Relaxed structures from a DFT study of MoO2Br2 adsorbed on Mo(110) precovered with 5.3 Br per nm²

They can include metastable forms and reference structures, such as a clean host or a free molecule. Learned potentials proposed many of the starting structures, and made any amorphous part.

A slab (Br8Mo65O2), relaxed in rev-vdW-DF2 with the first 32 atoms held:
75
Lattice="10.9074 0 0 -3.6358 10.2836 0 0 0 22.5" pbc="T T F"
Mo 0 0 6
Mo 2.727 0 6
Mo 5.454 0 6
Mo 8.181 0 6
Mo -0.909 2.571 6
Mo 1.818 2.571 6
Mo 4.545 2.571 6
Mo 7.272 2.571 6
Mo -1.818 5.142 6
Mo 0.909 5.142 6
Mo 3.636 5.142 6
Mo 6.363 5.142 6
Mo -2.727 7.713 6
Mo 0 7.713 6
Mo 2.727 7.713 6
Mo 5.454 7.713 6
Mo 0.909 1.285 8.226
Mo 3.636 1.285 8.226
Mo 6.363 1.285 8.226
Mo 9.089 1.285 8.226
Mo 0 3.856 8.226
Mo 2.727 3.856 8.226
Mo 5.454 3.856 8.226
Mo 8.181 3.856 8.226
Mo -0.909 6.427 8.226
Mo 1.818 6.427 8.226
Mo 4.545 6.427 8.226
Mo 7.272 6.427 8.226
Mo -1.818 8.998 8.226
Mo 0.909 8.998 8.226
Mo 3.636 8.998 8.226
Mo 6.363 8.998 8.226
Mo 0.911 5.147 10.442
Mo 2.732 7.739 10.44
Mo 5.436 7.743 10.436
Mo 8.178 7.683 10.425
Mo 1.808 10.277 10.446
Mo -0.003 0.015 10.478
Mo 1.822 2.59 10.496
Mo 4.56 2.596 10.455
Mo 7.255 2.573 10.46
Mo 9.99 2.57 10.462
Mo -1.791 5.122 10.489
Mo 3.659 5.147 10.463
Mo 6.37 5.128 10.495
Mo 0.021 7.689 10.456
Mo -0.9 10.279 10.466
Mo 4.535 10.27 10.457
Mo 9.082 1.358 12.55
Mo 1.877 6.38 12.516
Mo 7.199 6.519 12.539
Mo -1.812 8.928 12.501
Mo 6.391 1.271 12.586
Mo 4.518 6.43 12.615
Mo 3.643 1.29 12.657
Mo 0.021 3.813 12.695
Mo 2.73 3.765 12.66
Mo 5.435 3.875 12.698
Mo 8.18 3.92 12.713
Mo 6.417 8.978 12.736
Mo 3.637 9.062 12.657
Mo 0.901 1.229 12.756
Mo -0.886 6.364 12.811
Mo 0.964 8.995 12.788
O -0.616 8.105 13.958
O -2.857 9.825 14.024
Mo -0.824 10.102 14.528
Br 0.826 5.469 14.729
Br -0.561 2.203 14.771
Br 6.711 2.627 14.765
Br 8.248 5.757 14.79
Br 4.618 5.327 14.921
Br 4.974 9.083 14.925
Br 2.998 2.317 15.246
Br 1.482 9.54 15.473

A slab (Br8Mo65O2), relaxed in rev-vdW-DF2 with the first 32 atoms held:
75
Lattice="10.9074 0 0 -3.6358 10.2836 0 0 0 22.5" pbc="T T F"
Mo 0 0 6
Mo 2.727 0 6
Mo 5.454 0 6
Mo 8.181 0 6
Mo -0.909 2.571 6
Mo 1.818 2.571 6
Mo 4.545 2.571 6
Mo 7.272 2.571 6
Mo -1.818 5.142 6
Mo 0.909 5.142 6
Mo 3.636 5.142 6
Mo 6.363 5.142 6
Mo -2.727 7.713 6
Mo 0 7.713 6
Mo 2.727 7.713 6
Mo 5.454 7.713 6
Mo 0.909 1.285 8.226
Mo 3.636 1.285 8.226
Mo 6.363 1.285 8.226
Mo 9.089 1.285 8.226
Mo 0 3.856 8.226
Mo 2.727 3.856 8.226
Mo 5.454 3.856 8.226
Mo 8.181 3.856 8.226
Mo -0.909 6.427 8.226
Mo 1.818 6.427 8.226
Mo 4.545 6.427 8.226
Mo 7.272 6.427 8.226
Mo -1.818 8.998 8.226
Mo 0.909 8.998 8.226
Mo 3.636 8.998 8.226
Mo 6.363 8.998 8.226
Mo 5.468 0 10.424
Mo 1.814 2.58 10.445
Mo 4.578 2.609 10.358
Mo 6.358 5.148 10.439
Mo 8.184 7.699 10.429
Mo -0.916 10.259 10.449
Mo -0.005 0.018 10.485
Mo 8.177 0.002 10.457
Mo 7.305 2.554 10.464
Mo 9.997 2.57 10.458
Mo 0.905 5.14 10.473
Mo -1.813 5.151 10.511
Mo 3.621 5.161 10.48
Mo -0.006 7.709 10.516
Mo 2.729 7.715 10.467
Mo 5.447 7.697 10.49
Mo 3.73 1.361 12.446
Mo 5.467 3.842 12.525
Mo 8.146 3.851 12.579
Mo 3.523 9.032 12.618
Mo 6.392 8.966 12.562
Mo 0.899 1.285 12.679
Mo 6.371 1.271 12.706
Mo 9.054 1.257 12.734
Mo 0.055 3.77 12.655
Mo 2.722 3.791 12.692
Mo 1.849 6.385 12.687
Mo 4.56 6.394 12.695
Mo -0.929 6.459 12.674
Mo 7.276 6.456 12.705
Mo -1.905 9.026 12.712
Mo 0.926 8.991 12.714
O 1.415 0.268 14.375
Mo 3.305 0.541 14.613
Br 5.927 5.214 14.714
Br 0.446 5.522 14.721
Br 3.252 7.41 14.749
O 0.47 9.151 14.653
Br 9.211 2.995 14.783
Br -2.284 7.388 14.806
Br 5.591 9.863 14.826
Br 5.883 1.369 15.268
Br 2.866 3.097 15.314

A slab (Br8Mo65O2), relaxed in rev-vdW-DF2 with the first 32 atoms held:
75
Lattice="10.9074 0 0 -3.6358 10.2836 0 0 0 22.5" pbc="T T F"
Mo 0 0 6
Mo 2.727 0 6
Mo 5.454 0 6
Mo 8.181 0 6
Mo -0.909 2.571 6
Mo 1.818 2.571 6
Mo 4.545 2.571 6
Mo 7.272 2.571 6
Mo -1.818 5.142 6
Mo 0.909 5.142 6
Mo 3.636 5.142 6
Mo 6.363 5.142 6
Mo -2.727 7.713 6
Mo 0 7.713 6
Mo 2.727 7.713 6
Mo 5.454 7.713 6
Mo 0.909 1.285 8.226
Mo 3.636 1.285 8.226
Mo 6.363 1.285 8.226
Mo 9.089 1.285 8.226
Mo 0 3.856 8.226
Mo 2.727 3.856 8.226
Mo 5.454 3.856 8.226
Mo 8.181 3.856 8.226
Mo -0.909 6.427 8.226
Mo 1.818 6.427 8.226
Mo 4.545 6.427 8.226
Mo 7.272 6.427 8.226
Mo -1.818 8.998 8.226
Mo 0.909 8.998 8.226
Mo 3.636 8.998 8.226
Mo 6.363 8.998 8.226
Mo 4.543 2.601 10.448
Mo -1.781 5.123 10.429
Mo 0.019 7.726 10.406
Mo 8.154 7.701 10.411
Mo 2.736 0.005 10.454
Mo 5.451 0.004 10.46
Mo 10.877 0.013 10.488
Mo -0.897 2.587 10.499
Mo 1.817 2.585 10.499
Mo 7.279 2.564 10.467
Mo 0.917 5.13 10.47
Mo 6.352 5.137 10.464
Mo 3.621 5.157 10.459
Mo 2.73 7.709 10.458
Mo 5.447 7.72 10.484
Mo 4.549 10.272 10.473
Mo 7.306 6.383 12.487
Mo 1.8 6.451 12.54
Mo -1.83 8.933 12.475
Mo 6.365 1.345 12.623
Mo 5.402 3.921 12.565
Mo -0.863 6.432 12.649
Mo 3.615 9.053 12.583
Mo 0.911 1.207 12.706
Mo 3.662 1.327 12.654
Mo 9.069 1.295 12.663
Mo -0.04 3.84 12.71
Mo 2.736 3.843 12.743
Mo 8.152 3.879 12.707
Mo 4.559 6.434 12.735
Mo 0.938 9.021 12.802
Mo 6.365 8.995 12.859
O -0.669 8.078 13.95
O -2.845 9.807 14.021
Mo -0.831 10.085 14.518
Br -0.245 2.161 14.808
Br 6.56 3.049 14.751
Br -1.373 5.134 14.826
Br 2.842 5.79 14.798
Br 6.29 6.975 14.792
Br 4.757 9.969 14.781
Br 3.168 2.308 15.199
Br 1.431 9.463 15.508

A slab (Br8Mo65O2), relaxed in rev-vdW-DF2 with the first 32 atoms held:
75
Lattice="10.9074 0 0 -3.6358 10.2836 0 0 0 22.5" pbc="T T F"
Mo 0 0 6
Mo 2.727 0 6
Mo 5.454 0 6
Mo 8.181 0 6
Mo -0.909 2.571 6
Mo 1.818 2.571 6
Mo 4.545 2.571 6
Mo 7.272 2.571 6
Mo -1.818 5.142 6
Mo 0.909 5.142 6
Mo 3.636 5.142 6
Mo 6.363 5.142 6
Mo -2.727 7.713 6
Mo 0 7.713 6
Mo 2.727 7.713 6
Mo 5.454 7.713 6
Mo 0.909 1.285 8.226
Mo 3.636 1.285 8.226
Mo 6.363 1.285 8.226
Mo 9.089 1.285 8.226
Mo 0 3.856 8.226
Mo 2.727 3.856 8.226
Mo 5.454 3.856 8.226
Mo 8.181 3.856 8.226
Mo -0.909 6.427 8.226
Mo 1.818 6.427 8.226
Mo 4.545 6.427 8.226
Mo 7.272 6.427 8.226
Mo -1.818 8.998 8.226
Mo 0.909 8.998 8.226
Mo 3.636 8.998 8.226
Mo 6.363 8.998 8.226
Mo 8.208 0.001 10.436
Mo 0.908 5.148 10.435
Mo 3.612 5.137 10.448
Mo 6.4 5.154 10.434
Mo 2.726 7.724 10.432
Mo 5.442 7.723 10.424
Mo 1.774 10.255 10.437
Mo 2.715 0.001 10.456
Mo 1.826 2.585 10.483
Mo 4.551 2.559 10.468
Mo 7.283 2.604 10.476
Mo 9.988 2.58 10.481
Mo -1.799 5.115 10.452
Mo -2.72 7.732 10.514
Mo -0.008 7.702 10.49
Mo -3.63 10.282 10.466
Mo 0.934 1.224 12.55
Mo 4.568 6.458 12.544
Mo 6.388 1.164 12.587
Mo 9.066 1.301 12.635
Mo 2.699 3.874 12.616
Mo 5.439 3.968 12.642
Mo -0.922 6.366 12.616
Mo 7.313 6.393 12.557
Mo 0.841 9.019 12.581
Mo 3.643 8.973 12.616
Mo -0.039 3.876 12.717
Mo 1.89 6.423 12.692
Mo -1.795 8.981 12.738
Mo 6.253 9.01 12.723
Mo 3.631 1.271 12.792
Mo 8.065 3.835 12.812
O 4.062 3.094 13.937
O 6.604 3.884 14.358
Mo 5.74 2.123 14.662
Br 5.906 7.108 14.712
Br 2.25 8.235 14.709
Br -3.288 10.165 14.728
Br 9.524 2.945 14.795
Br 1.53 4.774 14.789
Br -1.3 7.364 14.958
Br 3.706 0.668 15.432
Br 7.139 1.128 16.432

A slab (Br6Mo64), relaxed in rev-vdW-DF2 with the first 32 atoms held:
70
Lattice="10.9074 0 0 -3.6358 10.2836 0 0 0 22.5" pbc="T T F"
Mo 0 0 6
Mo 2.727 0 6
Mo 5.454 0 6
Mo 8.181 0 6
Mo -0.909 2.571 6
Mo 1.818 2.571 6
Mo 4.545 2.571 6
Mo 7.272 2.571 6
Mo -1.818 5.142 6
Mo 0.909 5.142 6
Mo 3.636 5.142 6
Mo 6.363 5.142 6
Mo -2.727 7.713 6
Mo 0 7.713 6
Mo 2.727 7.713 6
Mo 5.454 7.713 6
Mo 0.909 1.285 8.226
Mo 3.636 1.285 8.226
Mo 6.363 1.285 8.226
Mo 9.089 1.285 8.226
Mo 0 3.856 8.226
Mo 2.727 3.856 8.226
Mo 5.454 3.856 8.226
Mo 8.181 3.856 8.226
Mo -0.909 6.427 8.226
Mo 1.818 6.427 8.226
Mo 4.545 6.427 8.226
Mo 7.272 6.427 8.226
Mo -1.818 8.998 8.226
Mo 0.909 8.998 8.226
Mo 3.636 8.998 8.226
Mo 6.363 8.998 8.226
Mo 5.456 7.728 10.446
Mo 1.812 10.256 10.419
Mo 0.002 0.013 10.46
Mo 2.72 0.003 10.454
Mo 8.174 -0.001 10.457
Mo 1.793 2.571 10.462
Mo 4.547 2.57 10.475
Mo 7.262 2.563 10.452
Mo 9.995 2.573 10.475
Mo -1.797 5.14 10.509
Mo 3.649 5.135 10.468
Mo 6.353 5.134 10.489
Mo 0.904 5.153 10.464
Mo -2.71 7.711 10.46
Mo 0.014 7.709 10.451
Mo 2.764 7.718 10.451
Mo 1.776 6.457 12.55
Mo 6.395 1.235 12.611
Mo 3.612 1.262 12.571
Mo 9.116 1.332 12.578
Mo 2.776 3.825 12.608
Mo 7.21 6.473 12.579
Mo -1.821 8.986 12.59
Mo 0.899 8.997 12.583
Mo 6.405 8.952 12.608
Mo 3.554 9.059 12.612
Mo 0.998 1.231 12.654
Mo 0.065 3.84 12.706
Mo 5.471 3.826 12.692
Mo 8.168 3.883 12.664
Mo 4.556 6.409 12.711
Mo -0.945 6.447 12.759
Br 4.877 8.341 14.735
Br -0.315 2.023 14.758
Br 6.764 2.567 14.795
Br 4.083 4.735 14.78
Br 0.657 5.628 14.761
Br 8.237 5.774 14.815
